Relaxed structures from a DFT study of AlMe2Cl adsorbed on bare monoclinic HfO2(-111)

They can include metastable forms and reference structures, such as a clean host or a free molecule. Learned potentials proposed many of the starting structures, and made any amorphous part.

A slab (AlC2ClH6Hf36O72), relaxed in r2SCAN+rVV10 with the first 36 atoms held:
118
Lattice="11.8704 0 0 -4.9449 11.0328 0 0 0 30" pbc="T T F"
O 7.925 3.174 5
O 2.319 6.852 5
O -3.286 10.529 5
O 10.59 0.415 5.448
O 4.985 4.093 5.448
O -0.62 7.771 5.448
O 4.385 0.5 5.553
O -1.22 4.177 5.553
O 5.045 7.855 5.553
O 8.164 0.628 5.949
Hf 9.442 2.306 5.904
O 2.559 4.306 5.949
Hf 3.837 5.984 5.904
O -3.046 7.983 5.949
Hf -1.768 9.662 5.904
O 1.771 1.988 6.135
O 8.036 5.665 6.135
O 2.431 9.343 6.135
Hf 3.791 2.556 6.16
Hf -1.815 6.234 6.16
Hf 4.451 9.911 6.16
Hf 6.25 0.095 6.445
Hf 0.579 0.316 6.425
Hf 0.645 3.773 6.445
Hf 6.844 3.994 6.425
Hf 6.91 7.45 6.445
Hf 1.239 7.671 6.425
O 5.826 2.099 6.943
O 0.221 5.776 6.943
O 6.486 9.454 6.943
O -0.571 2.208 7.154
O 5.695 5.886 7.154
O 0.089 9.564 7.154
O 8.513 3.061 7.492
O 2.908 6.738 7.492
O -2.697 10.416 7.492
O 3.733 2.896 8.133
O -1.873 6.557 8.124
O 4.394 10.24 8.132
O 6.638 0.176 8.499
O 1.031 3.85 8.502
O 7.291 7.537 8.492
O 0.231 0.269 8.732
O 6.492 3.938 8.732
O 0.888 7.618 8.73
Hf 5.482 2.027 9.031
Hf -0.105 5.699 9.04
Hf 6.141 9.376 9.033
O 4.218 0.43 9.2
O -1.38 4.103 9.24
O 4.869 7.786 9.211
Hf -0.295 2.24 9.296
Hf 5.983 5.919 9.268
Hf 0.377 9.592 9.275
O 9.63 1.664 9.549
Hf 8.538 3.53 9.495
Hf 2.924 7.197 9.517
Hf -2.669 10.886 9.478
O 4.048 5.348 9.573
O -1.573 9.036 9.555
Hf 8.37 0.07 9.743
Hf -2.84 7.439 9.726
Hf 2.766 3.781 9.753
O 8.034 5.507 10.038
O 1.771 1.84 10.053
O 2.425 9.18 10.054
O 7.222 1.918 10.283
O 1.621 5.594 10.286
O -3.989 9.284 10.27
O 4.514 2.885 10.639
O -1.091 6.612 10.601
O 5.191 10.257 10.644
O -0.3 2.584 11.334
O 6.027 6.427 11.263
O 0.396 10.052 11.288
O 8.858 3.547 11.626
O -2.392 10.935 11.603
O 3.188 7.22 11.657
O 2.417 3.67 11.844
O -3.175 7.37 11.81
O 3.087 11.019 11.83
Hf 1.474 1.723 12.247
Hf 7.614 1.979 12.334
Hf 7.665 5.47 12.33
Hf 2.072 9.108 12.35
Hf -3.6 9.36 12.329
Hf 2 5.653 12.444
Hf 4.486 3.22 12.606
O 6.51 3.777 12.602
O 0.004 5.085 12.596
Hf -1.146 6.892 12.57
Hf 5.135 10.571 12.617
O 0.244 0.119 12.704
O 0.858 7.44 12.652
O 6.364 8.831 12.818
O 5.715 1.461 12.854
Hf -1.262 3.495 12.877
Hf 5.081 7.141 12.856
Hf -0.515 10.808 12.886
O 4.003 5.238 13.107
O 9.48 1.574 13.238
O -1.74 8.971 13.212
O 3.276 1.665 13.312
O -2.356 5.383 13.281
O 3.939 9.032 13.314
O 0.462 2.644 13.782
O 6.61 6.288 13.761
O 0.998 9.939 13.779
H 9.587 3.455 15.114
Cl 1.721 5.306 15.092
Al 0.512 3.368 15.382
C -1.418 3.871 15.653
H -1.629 4.931 15.789
H 2.436 2.139 16.508
H 10.332 3.393 16.636
C 1.409 2.385 16.794
H 0.901 1.441 17.014
H 1.464 2.946 17.731

A slab (AlC2ClH6Hf36O72), relaxed in r2SCAN+rVV10 with the first 36 atoms held:
118
Lattice="11.8704 0 0 -4.9449 11.0328 0 0 0 30" pbc="T T F"
O 7.925 3.174 5
O 2.319 6.852 5
O -3.286 10.529 5
O 10.59 0.415 5.448
O 4.985 4.093 5.448
O -0.62 7.771 5.448
O 4.385 0.5 5.553
O -1.22 4.177 5.553
O 5.045 7.855 5.553
O 8.164 0.628 5.949
Hf 9.442 2.306 5.904
O 2.559 4.306 5.949
Hf 3.837 5.984 5.904
O -3.046 7.983 5.949
Hf -1.768 9.662 5.904
O 1.771 1.988 6.135
O 8.036 5.665 6.135
O 2.431 9.343 6.135
Hf 3.791 2.556 6.16
Hf -1.815 6.234 6.16
Hf 4.451 9.911 6.16
Hf 6.25 0.095 6.445
Hf 0.579 0.316 6.425
Hf 0.645 3.773 6.445
Hf 6.844 3.994 6.425
Hf 6.91 7.45 6.445
Hf 1.239 7.671 6.425
O 5.826 2.099 6.943
O 0.221 5.776 6.943
O 6.486 9.454 6.943
O -0.571 2.208 7.154
O 5.695 5.886 7.154
O 0.089 9.564 7.154
O 8.513 3.061 7.492
O 2.908 6.738 7.492
O -2.697 10.416 7.492
O 3.733 2.896 8.133
O -1.873 6.556 8.125
O 4.394 10.24 8.132
O 6.638 0.176 8.5
O 1.031 3.85 8.502
O 7.291 7.537 8.492
O 0.231 0.269 8.732
O 6.492 3.938 8.732
O 0.888 7.618 8.731
Hf 5.482 2.027 9.031
Hf -0.105 5.699 9.04
Hf 6.141 9.376 9.033
O 4.218 0.43 9.2
O -1.38 4.103 9.241
O 4.869 7.786 9.212
Hf -0.296 2.24 9.296
Hf 5.983 5.919 9.268
Hf 0.377 9.592 9.275
O 9.63 1.664 9.55
Hf 8.538 3.53 9.495
Hf 2.924 7.197 9.517
Hf -2.669 10.886 9.478
O 4.048 5.348 9.573
O -1.573 9.036 9.555
Hf 8.37 0.07 9.743
Hf -2.84 7.439 9.726
Hf 2.766 3.781 9.753
O 8.034 5.507 10.038
O 1.771 1.839 10.053
O 2.425 9.179 10.054
O 7.222 1.917 10.283
O 1.621 5.594 10.286
O -3.989 9.284 10.271
O 4.514 2.885 10.64
O -1.09 6.612 10.602
O 5.191 10.257 10.644
O -0.3 2.584 11.334
O 6.027 6.427 11.263
O 0.395 10.051 11.289
O 8.858 3.547 11.627
O -2.392 10.935 11.603
O 3.188 7.219 11.657
O 2.417 3.67 11.844
O -3.175 7.37 11.81
O 3.086 11.018 11.83
Hf 1.474 1.722 12.247
Hf 7.613 1.979 12.333
Hf 7.666 5.47 12.33
Hf 2.072 9.108 12.35
Hf -3.6 9.36 12.329
Hf 2 5.653 12.445
Hf 4.486 3.22 12.606
O 6.51 3.777 12.602
O 0.004 5.085 12.597
Hf -1.146 6.891 12.57
Hf 5.134 10.571 12.617
O 0.244 0.119 12.704
O 0.858 7.44 12.653
O 6.364 8.83 12.818
O 5.715 1.461 12.854
Hf -1.263 3.494 12.878
Hf 5.081 7.14 12.856
Hf -0.515 10.808 12.886
O 4.004 5.238 13.107
O 9.48 1.573 13.238
O -1.74 8.971 13.213
O 3.276 1.665 13.312
O -2.357 5.383 13.281
O 3.939 9.032 13.314
O 0.463 2.643 13.782
O 6.61 6.288 13.761
O 0.998 9.94 13.778
H 9.587 3.455 15.11
Cl 1.722 5.303 15.092
Al 0.512 3.366 15.382
C -1.418 3.867 15.652
H -1.628 4.928 15.788
H 2.443 2.148 16.513
H 10.328 3.388 16.633
C 1.413 2.385 16.795
H 0.911 1.437 17.011
H 1.459 2.945 17.733

A slab (AlC2ClH6Hf36O72), relaxed in r2SCAN+rVV10 with the first 36 atoms held:
118
Lattice="11.8704 0 0 -4.9449 11.0328 0 0 0 30" pbc="T T F"
O 7.925 3.174 5
O 2.319 6.852 5
O -3.286 10.529 5
O 10.59 0.415 5.448
O 4.985 4.093 5.448
O -0.62 7.771 5.448
O 4.385 0.5 5.553
O -1.22 4.177 5.553
O 5.045 7.855 5.553
O 8.164 0.628 5.949
Hf 9.442 2.306 5.904
O 2.559 4.306 5.949
Hf 3.837 5.984 5.904
O -3.046 7.983 5.949
Hf -1.768 9.662 5.904
O 1.771 1.988 6.135
O 8.036 5.665 6.135
O 2.431 9.343 6.135
Hf 3.791 2.556 6.16
Hf -1.815 6.234 6.16
Hf 4.451 9.911 6.16
Hf 6.25 0.095 6.445
Hf 0.579 0.316 6.425
Hf 0.645 3.773 6.445
Hf 6.844 3.994 6.425
Hf 6.91 7.45 6.445
Hf 1.239 7.671 6.425
O 5.826 2.099 6.943
O 0.221 5.776 6.943
O 6.486 9.454 6.943
O -0.571 2.208 7.154
O 5.695 5.886 7.154
O 0.089 9.564 7.154
O 8.513 3.061 7.492
O 2.908 6.738 7.492
O -2.697 10.416 7.492
O 3.734 2.885 8.132
O -1.872 6.573 8.133
O 4.392 10.234 8.125
O 6.631 0.182 8.493
O 1.032 3.854 8.5
O 7.296 7.527 8.502
O 0.228 0.263 8.731
O 6.496 3.947 8.732
O 0.887 7.615 8.732
Hf 5.481 2.02 9.033
Hf -0.123 5.704 9.031
Hf 6.16 9.377 9.04
O 4.209 0.431 9.212
O -1.387 4.108 9.2
O 4.885 7.78 9.241
Hf -0.283 2.236 9.275
Hf 5.97 5.917 9.296
Hf 0.378 9.597 9.268
Hf 8.541 3.531 9.478
O 4.025 5.342 9.55
Hf 2.933 7.207 9.495
Hf -2.681 10.875 9.517
O 9.637 1.681 9.555
O -1.557 9.026 9.573
Hf 8.37 0.084 9.726
Hf 2.765 3.747 9.743
Hf -2.839 7.459 9.753
O 2.429 9.184 10.038
O 1.765 1.824 10.054
O 8.036 5.517 10.053
O 7.221 1.929 10.271
O 1.617 5.595 10.283
O -3.985 9.271 10.286
O 4.531 2.901 10.644
O -1.091 6.563 10.64
O 5.175 10.289 10.602
O -0.265 2.696 11.289
O 5.966 6.262 11.334
O 0.422 10.105 11.263
O 8.818 3.579 11.603
O 3.253 7.224 11.626
O -2.417 10.897 11.657
O 8.036 0.014 11.81
O 2.426 3.663 11.83
O -3.188 7.347 11.844
Hf 7.74 5.4 12.247
Hf 1.411 1.753 12.35
Hf 7.61 2.004 12.329
Hf 2.008 5.657 12.333
Hf 2.061 9.147 12.33
Hf -3.605 9.33 12.445
Hf 4.474 3.216 12.617
Hf -1.12 6.897 12.606
O 0.905 7.455 12.602
O 6.269 8.762 12.597
Hf 5.119 10.569 12.57
O 0.197 0.085 12.653
O 6.509 3.796 12.704
O 5.704 1.475 12.818
Hf -1.175 3.452 12.886
O 0.11 5.138 12.853
Hf 5.003 7.171 12.877
Hf -0.524 10.818 12.855
O -1.602 8.915 13.107
O 9.47 1.616 13.213
O 3.875 5.251 13.238
O 3.279 1.677 13.314
O -2.329 5.343 13.312
O 3.909 9.06 13.282
O 0.338 2.584 13.778
O 6.727 6.321 13.782
O 1.005 9.965 13.761
H 3.984 7.129 15.117
Cl -3.884 8.982 15.091
Al 6.779 7.043 15.383
C 4.85 7.545 15.657
H 4.638 8.605 15.791
H 8.71 5.817 16.502
H 4.727 7.067 16.64
C 7.683 6.059 16.791
H 7.178 5.113 17.01
H 7.738 6.618 17.729

A slab (AlC2ClH6Hf36O72), relaxed in r2SCAN+rVV10 with the first 36 atoms held:
118
Lattice="11.8704 0 0 -4.9449 11.0328 0 0 0 30" pbc="T T F"
O 7.925 3.174 5
O 2.319 6.852 5
O -3.286 10.529 5
O 10.59 0.415 5.448
O 4.985 4.093 5.448
O -0.62 7.771 5.448
O 4.385 0.5 5.553
O -1.22 4.177 5.553
O 5.045 7.855 5.553
O 8.164 0.628 5.949
Hf 9.442 2.306 5.904
O 2.559 4.306 5.949
Hf 3.837 5.984 5.904
O -3.046 7.983 5.949
Hf -1.768 9.662 5.904
O 1.771 1.988 6.135
O 8.036 5.665 6.135
O 2.431 9.343 6.135
Hf 3.791 2.556 6.16
Hf -1.815 6.234 6.16
Hf 4.451 9.911 6.16
Hf 6.25 0.095 6.445
Hf 0.579 0.316 6.425
Hf 0.645 3.773 6.445
Hf 6.844 3.994 6.425
Hf 6.91 7.45 6.445
Hf 1.239 7.671 6.425
O 5.826 2.099 6.943
O 0.221 5.776 6.943
O 6.486 9.454 6.943
O -0.571 2.208 7.154
O 5.695 5.886 7.154
O 0.089 9.564 7.154
O 8.513 3.061 7.492
O 2.908 6.738 7.492
O -2.697 10.416 7.492
O 3.733 2.896 8.133
O -1.873 6.556 8.125
O 4.394 10.24 8.132
O 6.638 0.176 8.5
O 1.031 3.85 8.502
O 7.291 7.537 8.492
O 0.231 0.269 8.732
O 6.492 3.938 8.732
O 0.888 7.618 8.731
Hf 5.482 2.027 9.031
Hf -0.105 5.699 9.04
Hf 6.141 9.376 9.033
O 4.218 0.43 9.2
O -1.38 4.103 9.241
O 4.869 7.786 9.211
Hf -0.296 2.24 9.296
Hf 5.983 5.919 9.268
Hf 0.377 9.592 9.275
O 9.63 1.664 9.55
Hf 8.539 3.53 9.495
Hf 2.924 7.197 9.517
Hf -2.669 10.886 9.478
O 4.048 5.348 9.573
O -1.573 9.036 9.555
Hf 8.37 0.07 9.743
Hf -2.84 7.439 9.726
Hf 2.766 3.781 9.753
O 8.034 5.507 10.038
O 1.771 1.839 10.053
O 2.425 9.179 10.054
O 7.222 1.917 10.283
O 1.621 5.594 10.286
O -3.989 9.284 10.271
O 4.514 2.885 10.64
O -1.091 6.612 10.602
O 5.191 10.257 10.644
O -0.299 2.585 11.334
O 6.027 6.427 11.263
O 0.395 10.051 11.289
O 8.858 3.547 11.627
O -2.392 10.935 11.603
O 3.188 7.219 11.657
O 2.417 3.67 11.844
O -3.175 7.37 11.81
O 3.087 11.018 11.83
Hf 1.474 1.722 12.247
Hf 7.613 1.979 12.333
Hf 7.666 5.47 12.33
Hf 2.072 9.108 12.349
Hf -3.6 9.36 12.329
Hf 2 5.653 12.445
Hf 4.486 3.22 12.606
O 6.51 3.777 12.602
O 0.004 5.085 12.597
Hf -1.146 6.891 12.57
Hf 5.134 10.571 12.617
O 0.243 0.119 12.704
O 0.858 7.44 12.653
O 6.364 8.83 12.818
O 5.715 1.461 12.854
Hf -1.262 3.494 12.877
Hf 5.081 7.14 12.856
Hf -0.515 10.808 12.886
O 4.004 5.238 13.107
O 9.48 1.573 13.238
O -1.74 8.971 13.213
O 3.276 1.665 13.312
O -2.357 5.383 13.281
O 3.939 9.032 13.314
O 0.462 2.643 13.782
O 6.61 6.288 13.761
O 0.998 9.939 13.778
H 9.59 3.45 15.116
Cl 1.723 5.303 15.091
Al 0.513 3.365 15.382
C -1.416 3.868 15.655
H -1.629 4.928 15.788
H 2.44 2.13 16.5
H 10.332 3.392 16.639
C 1.416 2.381 16.791
H 0.904 1.44 17.016
H 1.478 2.943 17.726
